Relaxed structures from a DFT study of these cases:
- solid W(iPr-guan)(C3H7N)Cl3 (C3H7N has SMILES CC(C)[N-2]); molecular crystal, 2 formula units per primitive cell, an ordered model of a disordered crystal
- gaseous W(iPr-guan)(C3H7N)Cl3 (C3H7N has SMILES CC(C)[N-2]); 2 formula units per primitive cell, an ordered model of a disordered crystal

They can include metastable forms, forms that only their symmetry keeps from distorting, and reference structures, such as a clean host or a free molecule. Many lattices were held, and may come from another functional.

The crystal (WC12H27N4Cl3), relaxed in rev-vdW-DF2 with the lattice free:
{"group": "P-1", "cell": {"a": 8.315, "b": 8.875, "c": 14.704, "alpha": 95.12, "beta": 98.67, "gamma": 116.65}, "sites": [["C", "2i", 0.0097, 0.2944, 0.9944], ["C", "2i", 0.0284, 0.7245, 0.9073], ["C", "2i", 0.0299, 0.3635, 0.6176], ["C", "2i", 0.1722, 0.175, 0.6], ["C", "2i", 0.193, 0.8983, 0.9073], ["C", "2i", 0.3089, 0.8364, 0.6295], ["C", "2i", 0.3502, 0.6982, 0.5857], ["C", "2i", 0.3643, 0.4781, 0.6745], ["C", "2i", 0.3836, 0.7299, 0.2143], ["C", "2i", 0.4573, 0.3735, 0.8908], ["C", "2i", 0.4673, 0.3246, 0.7904], ["C", "2i", 0.4814, 0.7672, 0.5194], ["Cl", "2i", 0.1671, 0.9963, 0.2574], ["Cl", "2i", 0.1923, 0.3452, 0.3717], ["Cl", "2i", 0.4478, 0.2093, 0.1291], ["H", "2i", 0.0114, 0.6422, 0.4582], ["H", "2i", 0.0448, 0.1954, 0.9678], ["H", "2i", 0.0519, 0.4854, 0.656], ["H", "2i", 0.0581, 0.6206, 0.8804], ["H", "2i", 0.0719, 0.0715, 0.6292], ["H", "2i", 0.0836, 0.7418, 0.3608], ["H", "2i", 0.1148, 0.7229, 0.0535], ["H", "2i", 0.1235, 0.1534, 0.5234], ["H", "2i", 0.1237, 0.4213, 0.994], ["H", "2i", 0.165, 0.0025, 0.9332], ["H", "2i", 0.2084, 0.7864, 0.6742], ["H", "2i", 0.2191, 0.91, 0.8364], ["H", "2i", 0.222, 0.5904, 0.5438], ["H", "2i", 0.2475, 0.6254, 0.178], ["H", "2i", 0.252, 0.8862, 0.5742], ["H", "2i", 0.3049, 0.1741, 0.6127], ["H", "2i", 0.3171, 0.9112, 0.9536], ["H", "2i", 0.3322, 0.2167, 0.756], ["H", "2i", 0.3451, 0.407, 0.8924], ["H", "2i", 0.3762, 0.7621, 0.2871], ["H", "2i", 0.3857, 0.1256, 0.4426], ["H", "2i", 0.4117, 0.8429, 0.1809], ["H", "2i", 0.4133, 0.5153, 0.0715], ["H", "2i", 0.4194, 0.8134, 0.4641], ["H", "2i", 0.432, 0.2654, 0.928], ["H", "2i", 0.4369, 0.9427, 0.6724], ["H", "2i", 0.494, 0.3345, 0.5135], ["N", "2i", 0.128, 0.2901, 0.1562], ["N", "2i", 0.194, 0.3416, 0.6404], ["N", "2i", 0.4304, 0.6366, 0.6594], ["N", "2i", 0.5, 0.5322, 0.2609], ["W", "2i", 0.3028, 0.2886, 0.2381]]}

A free molecule (12 C, 3 Cl, 27 H, 4 N and 1 W atoms), relaxed in rev-vdW-DF2:
47
pbc="F F F"
H -3.529 1.31 -0.636
H -3.313 3.056 -0.993
H -3.478 1.879 -2.326
H -1.056 3.713 -2.037
H -1.164 2.475 -3.324
H 0.204 2.464 -2.163
H 4.321 -1.412 0.777
H 4.724 -3.155 0.842
H 3.848 -2.381 2.197
H 2.794 -4.907 0.616
H 1.941 -4.118 1.978
H 1.113 -4.322 0.413
H -0.603 2.071 3.338
H -1.735 3.449 3.211
H -0.345 3.313 2.091
H -3.736 0.624 1.722
H -3.71 1.865 3.01
H -2.625 0.446 3.098
H 2.103 1.045 -2.223
H 2.099 -0.312 -3.388
H 2.476 -0.596 -1.664
H 0.567 -2.405 -1.634
H 0.199 -2.026 -3.341
H -1.076 -1.915 -2.091
H 2.771 -2.768 -0.663
H -2.477 2.678 0.986
H -0.242 0.322 -2.773
Cl -1.371 -2.048 0.968
Cl 1.926 1.294 1.43
Cl 0.24 -0.649 3.468
N 1.675 -1.734 0.741
N -1.625 1.797 -1.366
N -1.188 1.023 0.892
N 0.032 0.158 -0.717
C -3.058 2.03 -1.316
C -0.871 2.649 -2.274
C 3.968 -2.401 1.103
C 2.083 -4.112 0.887
C -1.113 2.745 2.635
C -3.087 1.177 2.418
C 1.848 -0.017 -2.358
C -0.01 -1.745 -2.297
C 2.629 -2.75 0.437
C -2 1.954 1.669
C 0.367 -0.278 -2.077
C -0.978 1.056 -0.4
W 0.461 -0.543 1.133

A free molecule (12 C, 3 Cl, 27 H, 4 N and 1 W atoms), relaxed in rev-vdW-DF2:
47
pbc="F F F"
H -4.238 -0.041 -0.754
H -3.61 0.131 -2.421
H -2.826 -1.005 -1.299
H -2.15 3.091 -0.701
H -3.822 2.503 -0.506
H -3.121 2.639 -2.142
H 2.269 -3.847 0.744
H 3.285 -4.113 2.194
H 3.851 -3.04 0.877
H 3.589 -2.154 3.902
H 4.157 -1.102 2.569
H 2.778 -0.591 3.576
H 1.805 1.407 -3.246
H 0.777 2.345 -4.368
H 0.288 0.703 -3.851
H 0.106 4.028 -1.063
H 0.691 4.288 -2.734
H 1.689 3.386 -1.555
H -1.711 -2.723 -0.087
H -2.147 -2.943 1.634
H -0.436 -2.779 1.145
H -0.212 -0.789 2.851
H -1.942 -0.978 3.261
H -1.31 0.596 2.69
H 1.43 -2.526 2.71
H -1.02 2.46 -2.681
H -2.582 -0.587 0.918
Cl 1.299 1.755 1.528
Cl 1.238 -1.506 -1.88
Cl 3.318 0.838 -0.898
N 1.864 -1.241 1.16
N -2.411 1.024 -0.933
N -0.019 1.329 -1.221
N -0.67 -0.237 0.175
C -3.319 -0.028 -1.365
C -2.893 2.385 -1.09
C 2.969 -3.371 1.445
C 3.269 -1.458 3.112
C 0.767 1.637 -3.524
C 0.66 3.573 -1.898
C -1.46 -2.43 0.943
C -1.234 -0.494 2.57
C 2.315 -2.171 2.143
C 0.012 2.259 -2.345
C -1.552 -0.914 1.133
C -1.078 0.749 -0.712
W 1.337 -0.057 -0.009
